Relaxed structures from a DFT study of one Ru atom on free-standing monolayer 1T-PtS2 with two S vacancies, one in each face and as close as they can be

They can include metastable forms and reference structures, such as a clean host or a free molecule. Learned potentials proposed many of the starting structures, and made any amorphous part.

A slab (Pt16RuS30), relaxed in r2SCAN+rVV10:
47
Lattice="14.0943 0 0 -7.0471 12.206 0 0 0 16" pbc="T T F"
S 11.512 2.43 6.611
S 0.825 2.461 6.565
S -0.882 5.542 6.644
S -2.65 8.635 6.601
S 0.903 8.66 6.645
S -4.49 11.714 6.56
S -0.866 11.716 6.629
S 4.432 2.597 6.652
S 7.943 2.565 6.684
S 2.635 5.599 6.69
S 6.157 5.643 6.727
S 9.676 5.597 6.667
S 7.888 8.71 6.696
S 4.458 8.759 6.738
S 2.744 11.732 6.717
Pt 13.287 0.901 6.932
Pt 2.555 1.477 7.798
Pt -2.685 10.697 7.807
Pt 6.153 1.537 7.902
Pt 0.826 4.489 7.898
Pt 11.492 4.5 7.899
Pt 7.929 4.596 7.944
Pt -0.881 7.618 7.856
Pt -4.414 7.655 7.886
Pt 2.659 7.66 7.915
Pt 0.91 10.703 7.886
Pt -6.258 10.874 7.851
Pt 9.751 1.532 7.965
Pt 4.38 4.577 7.951
Pt 6.186 7.708 7.987
Pt 4.516 10.817 8.027
S 4.322 0.507 9.065
S 7.927 0.53 9.145
S 2.582 3.468 9.139
S -2.648 6.592 9.093
S 0.876 6.576 9.104
S -4.445 9.739 9.056
S -0.907 9.671 9.083
S 6.157 3.56 9.178
S 9.712 3.572 9.174
S 4.404 6.638 9.19
S 7.95 6.644 9.186
S 2.637 9.685 9.159
S 6.24 9.806 9.219
Ru -0.632 1.315 9.299
S -0.895 3.5 9.316
S 11.394 0.54 9.44

A slab (Pt16RuS30), relaxed in r2SCAN+rVV10:
47
Lattice="14.0943 0 0 -7.0471 12.206 0 0 0 16" pbc="T T F"
S 11.413 2.529 6.638
S 4.487 2.592 6.609
S -0.888 5.579 6.622
S 7.895 8.623 6.638
S -2.662 8.651 6.622
S 0.888 8.652 6.618
S 0.851 2.458 6.657
S 7.94 2.543 6.681
S 2.644 5.59 6.654
S 6.171 5.608 6.681
S 9.691 5.597 6.673
S 4.443 8.699 6.681
S -4.495 11.717 6.657
S -0.886 11.704 6.654
S 2.706 11.707 6.681
Pt 2.656 1.536 7.856
Pt 6.168 1.527 7.914
Pt 9.706 1.52 7.939
Pt 13.202 1.459 7.928
Pt 0.868 4.545 7.867
Pt 4.404 4.581 7.914
Pt 7.932 4.582 7.92
Pt 11.457 4.561 7.896
Pt -0.885 7.629 7.858
Pt 2.652 7.644 7.881
Pt 6.168 7.648 7.939
Pt 9.677 7.645 7.896
Pt -2.679 10.688 7.867
Pt 0.897 10.685 7.882
Pt 7.863 10.708 7.928
Pt 4.451 10.709 7.978
S 4.372 0.504 9.134
S -0.87 3.521 9.102
S 2.621 3.538 9.135
S -2.632 6.62 9.131
S 0.869 6.605 9.108
S -4.435 9.695 9.102
S -0.894 9.66 9.108
S 2.622 9.654 9.134
S 7.93 0.493 9.165
S 11.488 0.501 9.189
S 6.166 3.562 9.162
S 9.7 3.563 9.169
S 4.39 6.625 9.165
S 7.934 6.622 9.169
S 6.176 9.702 9.189
Ru 0.916 0.531 9.391

A slab (Pt16RuS30), relaxed in r2SCAN+rVV10:
47
Lattice="14.0943 0 0 -7.0471 12.206 0 0 0 16" pbc="T T F"
Pt 8.109 10.282 6.308
S 7.862 8.177 6.744
S -2.684 8.675 7.046
S 9.698 5.538 7.148
S -0.905 5.591 7.124
S 2.627 5.594 7.136
S 0.873 8.678 7.083
S 4.418 8.711 7.076
S -0.874 11.744 7.112
S -4.485 11.798 7.102
S 0.814 2.503 7.17
S 7.945 2.542 7.196
S 4.381 2.571 7.19
S 6.127 5.573 7.171
S 2.674 11.755 7.159
S 11.533 2.485 7.277
Pt -0.907 7.66 8.319
Pt 2.643 7.672 8.328
Pt 6.16 7.654 8.323
Pt 9.635 7.661 8.276
Pt -2.689 10.716 8.284
Pt 2.546 1.531 8.372
Pt 6.136 1.535 8.415
Pt -2.641 4.574 8.416
Pt 0.85 4.576 8.375
Pt 4.366 4.58 8.428
Pt 7.915 4.578 8.416
Pt 0.886 10.707 8.354
Pt 4.458 10.738 8.387
Pt -0.815 1.458 8.482
Pt 9.729 1.532 8.463
Ru -6.201 11.201 8.629
S 6.3 9.804 9.389
S -0.942 9.696 9.546
S -4.536 9.795 9.466
S 4.327 0.504 9.608
S 7.917 0.513 9.641
S -2.678 6.689 9.586
S 0.86 6.666 9.589
S 4.391 6.683 9.621
S 7.917 6.659 9.593
S 2.624 9.667 9.584
S 11.53 0.465 9.686
S -0.859 3.598 9.681
S 2.582 3.555 9.655
S 6.143 3.571 9.676
S 9.689 3.587 9.692

A slab (Pt16RuS30), relaxed in r2SCAN+rVV10:
47
Lattice="14.0943 0 0 -7.0471 12.206 0 0 0 16" pbc="T T F"
Ru 6.131 11.684 6.63
S 0.871 2.519 6.787
S 4.424 2.556 6.841
S -0.891 5.592 6.813
S 2.653 5.585 6.816
S 9.672 5.587 6.847
S -2.653 8.643 6.813
S 0.879 8.647 6.819
S 4.421 8.661 6.84
S -4.435 11.705 6.788
S -0.886 11.715 6.816
S 2.664 11.707 6.839
S 7.934 2.549 6.87
S 11.464 2.533 6.868
S 6.173 5.599 6.869
S 7.922 8.668 6.87
Pt -0.83 1.532 8.037
Pt 2.589 1.498 8
Pt 0.877 4.566 8.043
Pt -6.141 10.725 8.038
Pt -2.658 10.687 8.042
Pt 6.144 1.524 8.098
Pt 9.719 1.524 8.108
Pt -2.636 4.571 8.086
Pt 4.389 4.563 8.098
Pt 7.926 4.578 8.121
Pt -4.41 7.642 8.085
Pt -0.886 7.629 8.064
Pt 2.64 7.627 8.067
Pt 6.177 7.657 8.108
Pt 0.876 10.683 8.066
Pt 4.389 10.672 8.109
S 4.335 0.502 9.298
S 7.929 0.506 9.326
S 11.539 0.494 9.309
S 2.6 3.508 9.298
S -0.854 3.599 9.346
S -2.644 6.614 9.314
S 0.875 6.604 9.304
S 4.4 6.617 9.326
S -4.36 9.671 9.347
S -0.893 9.667 9.303
S 6.194 9.748 9.31
S 6.153 3.555 9.362
S 9.703 3.559 9.358
S 7.931 6.627 9.357
S 2.56 9.618 9.37

A slab (Pt16RuS30), relaxed in r2SCAN+rVV10:
47
Lattice="14.0943 0 0 -7.0471 12.206 0 0 0 16" pbc="T T F"
S 0.799 2.353 6.748
S 4.376 2.531 6.724
S 7.898 2.536 6.746
S -0.911 5.526 6.708
S 2.616 5.531 6.707
S -2.678 8.594 6.684
S 0.86 8.609 6.651
S 4.437 8.682 6.655
S 7.922 8.695 6.667
S -4.565 11.595 6.662
S -0.922 11.688 6.655
S 2.645 11.707 6.692
S 11.443 2.473 6.769
S 6.127 5.577 6.766
S 9.674 5.579 6.764
Ru 7.363 10.846 7.039
Pt 2.572 1.386 7.933
Pt 0.844 4.47 7.932
Pt -0.894 7.587 7.922
Pt 2.647 7.617 7.89
Pt 6.193 7.663 7.93
Pt -2.704 10.635 7.89
Pt 0.861 10.656 7.896
Pt 4.466 10.744 7.907
Pt 13.179 1.329 8.034
Pt 6.116 1.491 7.961
Pt 9.667 1.495 7.998
Pt 4.36 4.539 7.995
Pt 11.437 4.533 7.994
Pt 7.899 4.565 8
Pt 9.665 7.66 7.984
S 6.383 9.937 8.894
S 0.882 6.563 9.146
S 2.62 9.635 9.13
S -0.918 9.653 9.123
S 4.344 0.429 9.172
S 11.419 0.442 9.243
S 7.881 0.458 9.186
S 2.591 3.44 9.183
S -0.884 3.456 9.188
S 6.131 3.522 9.235
S 9.66 3.537 9.247
S -2.661 6.603 9.2
S 4.395 6.633 9.177
S 7.901 6.641 9.223
Pt -6.125 11.924 9.16
S -4.29 9.666 9.349

A slab (Pt16RuS30), relaxed in r2SCAN+rVV10:
47
Lattice="14.0943 0 0 -7.0471 12.206 0 0 0 16" pbc="T T F"
S 7.899 8.599 6.634
S 0.825 2.431 6.695
S 4.401 2.525 6.704
S 7.907 2.514 6.722
S 11.428 2.49 6.721
S -0.896 5.546 6.673
S 2.635 5.559 6.698
S 6.146 5.585 6.728
S 9.67 5.558 6.702
S -2.653 8.61 6.671
S 0.886 8.619 6.687
S 4.432 8.686 6.736
S -4.466 11.644 6.696
S -0.879 11.671 6.703
S 2.686 11.677 6.737
Pt 2.614 1.466 7.91
Pt 0.857 4.508 7.914
Pt 11.439 4.538 7.943
Pt -0.884 7.591 7.916
Pt 2.651 7.615 7.936
Pt 9.677 7.6 7.927
Pt -2.668 10.639 7.927
Pt 0.89 10.65 7.946
Pt 6.141 1.49 7.965
Pt 9.681 1.497 7.983
Pt 13.152 1.456 7.965
Pt 4.383 4.549 7.969
Pt 7.909 4.551 7.96
Pt 6.167 7.632 7.976
Ru 7.885 10.541 7.997
Pt 4.436 10.696 8.039
S 4.358 0.458 9.185
S 7.91 0.471 9.208
S 11.462 0.484 9.229
S -0.885 3.545 9.18
S 2.604 3.491 9.175
S 6.149 3.531 9.216
S 9.674 3.542 9.212
S -2.651 6.592 9.17
S 0.867 6.567 9.168
S 4.403 6.601 9.199
S 7.928 6.594 9.207
S -4.426 9.65 9.159
S -0.892 9.616 9.175
S 2.591 9.602 9.219
S 6.14 9.68 9.289
Pt 0.854 0.323 9.366

A slab (Pt16RuS30), relaxed in r2SCAN+rVV10:
47
Lattice="14.0943 0 0 -7.0471 12.206 0 0 0 16" pbc="T T F"
Pt -0.925 1.713 6.404
S 1.155 2.551 6.402
S 11.102 2.58 6.475
S -4.327 11.622 6.605
S 4.424 2.517 6.71
S 7.847 2.517 6.726
S -0.888 5.487 6.715
S 6.145 5.521 6.742
S -2.633 8.559 6.744
S 2.659 5.607 6.771
S 9.671 5.592 6.796
S 0.91 8.6 6.801
S -0.846 11.641 6.754
S 2.691 11.618 6.884
S 7.855 8.784 7.016
S 4.503 8.819 7.058
Pt 2.622 1.401 7.835
Pt 0.895 4.447 7.907
Pt 6.12 1.478 7.998
Pt 9.606 1.512 7.996
Pt 4.388 4.523 7.996
Pt 11.434 4.458 7.953
Pt 7.892 4.558 8.005
Pt -0.871 7.529 7.988
Pt -2.618 10.609 7.953
Pt 2.663 7.615 8.083
Pt 6.176 7.631 8.14
Pt 9.691 7.606 8.053
Pt 0.877 10.623 8.058
Pt -5.997 10.936 8.075
Pt 4.392 10.835 8.388
Ru 13.365 0.939 8.706
S -0.826 3.275 9.136
S 4.324 0.431 9.201
S 2.605 3.402 9.166
S 6.136 3.509 9.245
S 9.648 3.534 9.226
S -2.62 6.499 9.228
S 0.87 6.467 9.221
S -4.367 9.687 9.221
S 7.875 0.475 9.288
S 4.413 6.544 9.296
S 7.938 6.568 9.312
S -0.896 9.565 9.26
S 2.588 9.617 9.37
S 11.241 0.672 9.461
S 6.42 11.027 9.598

A slab (Pt16RuS30), relaxed in r2SCAN+rVV10:
47
Lattice="14.0943 0 0 -7.0471 12.206 0 0 0 16" pbc="T T F"
Pt 6.174 11.89 6.634
S 0.889 2.536 6.714
S 4.438 2.613 6.783
S 7.921 2.6 6.827
S 11.454 2.567 6.842
S -0.899 5.622 6.795
S 2.626 5.615 6.803
S 6.162 5.649 6.834
S 9.68 5.624 6.831
S -2.645 8.674 6.789
S 0.88 8.685 6.787
S 4.425 8.724 6.826
S 7.914 8.67 6.821
S -4.433 11.732 6.773
S -0.881 11.744 6.794
S 2.671 11.758 6.817
Pt 2.593 1.52 7.963
Ru -0.858 1.671 8.003
Pt 0.862 4.584 8.026
Pt -0.881 7.665 8.042
Pt 2.646 7.667 8.034
Pt -2.652 10.719 8.019
Pt 0.888 10.726 8.037
Pt -6.123 10.76 8.036
Pt 6.139 1.565 8.056
Pt 9.697 1.577 8.076
Pt -2.648 4.616 8.075
Pt 4.378 4.6 8.065
Pt 7.913 4.625 8.085
Pt -4.411 7.678 8.059
Pt 6.172 7.707 8.088
Pt 4.414 10.749 8.093
S 4.343 0.539 9.266
S 7.908 0.544 9.299
S 11.495 0.571 9.307
S 2.597 3.53 9.266
S 6.142 3.597 9.315
S 9.682 3.606 9.331
S 0.882 6.631 9.274
S -2.641 6.658 9.3
S 4.394 6.657 9.304
S 7.925 6.67 9.329
S -4.4 9.726 9.28
S -0.878 9.701 9.28
S 2.627 9.691 9.298
S 6.204 9.784 9.307
S -0.871 3.615 9.366

A slab (Pt16RuS30, net moment 2 μB), relaxed in r2SCAN+rVV10:
47
Lattice="14.0943 0 0 -7.0471 12.206 0 0 0 16" pbc="T T F"
S 1.01 2.638 6.378
S -4.401 11.683 6.479
S 4.6 2.659 6.583
S 7.894 8.507 6.62
S 11.263 2.629 6.702
S -0.946 5.607 6.656
S 2.636 5.645 6.651
S 6.16 5.633 6.692
S 9.625 5.62 6.692
S -2.67 8.644 6.652
S 0.86 8.685 6.695
S -0.872 11.722 6.685
S 7.964 2.557 6.767
S 4.391 8.764 6.765
S 2.663 11.73 6.854
Pt 0.342 0.761 7.506
Pt 2.766 1.613 7.611
Pt 0.827 4.535 7.831
Pt 7.928 10.58 7.788
Pt 6.162 1.553 7.946
Pt 4.395 4.62 7.908
Pt 11.382 4.639 7.938
Pt -0.911 7.639 7.912
Pt 9.664 7.646 7.934
Pt 2.613 7.655 7.942
Pt -2.691 10.698 7.865
Pt 7.895 4.613 7.973
Pt 6.141 7.668 7.962
Pt 0.851 10.691 7.991
Pt 9.639 1.55 8.112
Pt 4.392 10.732 8.146
Ru 12.412 1.521 8.232
S 2.61 3.5 9.021
S 4.307 0.549 9.058
S -0.975 3.529 9.124
S 0.835 6.571 9.139
S -4.437 9.701 9.102
S 6.123 3.594 9.205
S 4.36 6.642 9.198
S 7.897 6.645 9.204
S -2.655 6.668 9.202
S -0.959 9.666 9.174
S 6.24 9.734 9.154
S 7.839 0.507 9.278
S 9.639 3.646 9.281
S 2.484 9.581 9.304
S 11.187 0.365 9.622

A slab (Pt16RuS30, net moment 2 μB), relaxed in r2SCAN+rVV10:
47
Lattice="14.0943 0 0 -7.0471 12.206 0 0 0 16" pbc="T T F"
S 11.288 2.393 6.452
S -0.911 11.774 6.546
S 2.575 11.824 6.471
S 7.611 2.771 6.555
S -0.874 5.514 6.624
S 9.633 5.596 6.643
S -2.646 8.611 6.579
S -4.416 11.755 6.572
S 4.32 2.671 6.715
S 0.907 8.613 6.669
S 0.828 2.421 6.783
S 2.626 5.645 6.791
S 6.062 5.775 6.82
S 7.913 8.716 6.783
S 4.417 8.914 7.162
Ru 11.646 0.308 7.384
Pt 9.399 1.641 7.539
Pt 11.433 4.444 7.804
Pt -2.642 10.68 7.797
Pt 0.844 10.715 7.811
Pt 2.642 1.494 7.864
Pt 6.06 1.586 7.88
Pt 0.842 4.519 7.939
Pt 7.849 4.659 7.94
Pt -4.38 7.625 7.911
Pt -0.897 7.582 7.854
Pt -6.072 10.883 7.924
Pt 4.348 4.633 8.042
Pt 2.587 7.667 8.075
Pt 6.235 7.758 8.167
Pt -0.188 1.191 8.451
S 7.874 0.561 9.002
S 9.628 3.49 9.01
S 4.363 0.454 9.12
S -0.923 3.407 9.094
S -2.631 6.495 9.067
S -4.294 9.666 9.123
S -0.896 9.661 9.05
Pt 4.473 10.301 9.08
S 2.581 3.495 9.231
S 6.123 3.586 9.22
S 0.798 6.565 9.173
S 8.011 6.638 9.256
S 4.385 6.662 9.363
S 2.279 9.694 9.361
S 6.641 9.778 9.432
S 12.025 0.305 9.548

A slab (Pt16RuS30, net moment 2 μB), relaxed in r2SCAN+rVV10:
47
Lattice="14.0943 0 0 -7.0471 12.206 0 0 0 16" pbc="T T F"
S -4.364 11.66 6.431
S 0.833 2.419 6.528
S 11.457 2.4 6.607
S 4.417 2.539 6.567
S 7.917 2.537 6.59
S -0.883 5.505 6.647
S 6.159 5.546 6.622
S -2.633 8.583 6.602
S -0.839 11.66 6.598
S 2.623 5.585 6.652
S 9.709 5.568 6.664
S 0.912 8.631 6.669
S 2.708 11.668 6.745
S 7.85 8.833 6.858
S 4.522 8.856 6.879
Pt 13.314 0.865 7.015
Pt 2.591 1.436 7.691
Pt 6.141 1.504 7.832
Pt -2.646 10.649 7.782
Pt 9.667 1.529 7.926
Pt 0.851 4.461 7.871
Pt 4.389 4.537 7.863
Pt 11.479 4.469 7.908
Pt 7.916 4.57 7.879
Pt -0.873 7.571 7.868
Pt 2.677 7.644 7.926
Pt 9.685 7.635 7.893
Pt 0.898 10.66 7.916
Pt -6.1 11.041 7.858
Pt 6.185 7.652 7.969
Pt 4.449 10.918 8.19
S 4.332 0.475 9.009
S 7.871 0.518 9.131
S 2.609 3.408 9.063
S 6.148 3.526 9.099
S 9.665 3.557 9.14
S 0.898 6.522 9.094
S -2.652 6.551 9.09
S 4.421 6.57 9.141
S -0.91 9.622 9.104
S -4.397 9.723 9.057
S -0.87 3.449 9.25
S 7.941 6.597 9.159
S 2.62 9.641 9.22
Ru 13.262 1.094 9.401
S 11.117 0.591 9.534
S 6.42 10.94 9.569

A slab (Pt16RuS30), relaxed in r2SCAN+rVV10:
47
Lattice="14.0943 0 0 -7.0471 12.206 0 0 0 16" pbc="T T F"
S 11.379 2.552 6.634
S 0.784 2.528 6.694
S 7.89 2.543 6.725
S 4.367 2.561 6.701
S -0.938 5.616 6.668
S 2.601 5.621 6.7
S 6.111 5.603 6.72
S 9.628 5.607 6.699
S -2.712 8.669 6.67
S 0.841 8.676 6.684
S 4.388 8.706 6.734
S 7.85 8.665 6.719
S -4.549 11.717 6.692
S -0.936 11.721 6.695
S 2.671 11.713 6.734
Pt 2.558 1.543 7.907
Pt 0.812 4.588 7.924
Pt 11.4 4.592 7.925
Pt 9.63 7.65 7.94
Pt -0.936 7.657 7.914
Pt 2.601 7.664 7.943
Pt -2.734 10.706 7.911
Pt 0.853 10.706 7.934
Pt 6.111 1.533 7.966
Pt 9.673 1.537 7.974
Ru 13.054 1.567 7.997
Pt 4.341 4.585 7.963
Pt 7.876 4.586 7.957
Pt 6.117 7.648 7.981
Pt 4.414 10.712 8.037
Pt 7.817 10.674 7.963
S 4.305 0.521 9.173
S 7.898 0.525 9.196
S -0.924 3.559 9.156
S 2.555 3.557 9.182
S 6.112 3.571 9.213
S 9.654 3.582 9.205
S -2.684 6.626 9.168
S 0.814 6.637 9.172
S 4.343 6.626 9.205
S 7.885 6.619 9.21
S -4.439 9.679 9.178
S -0.946 9.686 9.165
S 2.544 9.661 9.217
S 6.13 9.696 9.227
S 11.432 0.489 9.287
Pt 0.69 0.589 9.366

A slab (Pt16RuS30, net moment 2 μB), relaxed in r2SCAN+rVV10:
47
Lattice="14.0943 0 0 -7.0471 12.206 0 0 0 16" pbc="T T F"
S 11.221 2.626 6.479
S 2.818 11.82 6.576
S 7.628 2.724 6.696
S -0.873 5.582 6.789
S 9.642 5.653 6.819
S -2.674 8.649 6.796
S 0.915 8.643 6.802
S -0.893 11.723 6.785
S 0.865 2.461 6.928
S 4.357 2.584 6.861
S 2.622 5.6 6.872
S 6.094 5.676 6.875
S 7.884 8.635 6.894
S -4.535 11.709 6.87
S 4.425 8.675 6.969
Ru 11.864 0.63 7.277
Pt 9.466 1.65 7.652
Pt 11.433 4.517 7.953
Pt -0.885 7.631 8.026
Pt -2.682 10.689 8.037
Pt 0.932 10.71 8.01
Pt 2.637 1.517 8.055
Pt 6.102 1.549 8.064
Pt 0.852 4.554 8.076
Pt 4.362 4.588 8.127
Pt 7.866 4.631 8.066
Pt 2.626 7.63 8.123
Pt -4.412 7.656 8.107
Pt 6.185 7.647 8.217
Pt 7.82 10.778 8.177
Pt 4.579 10.525 8.433
Pt -0.141 1.262 8.635
S 9.652 3.496 9.142
S 7.983 0.568 9.16
S -0.892 3.441 9.242
S -0.836 9.7 9.226
S 4.364 0.477 9.332
S 6.138 3.573 9.345
S -2.62 6.569 9.279
S 0.829 6.601 9.316
S -4.421 9.724 9.313
S 2.6 3.528 9.361
S 4.373 6.61 9.412
S 7.968 6.609 9.4
S 2.534 9.642 9.395
S 11.954 0.382 9.5
S 6.312 9.614 9.521
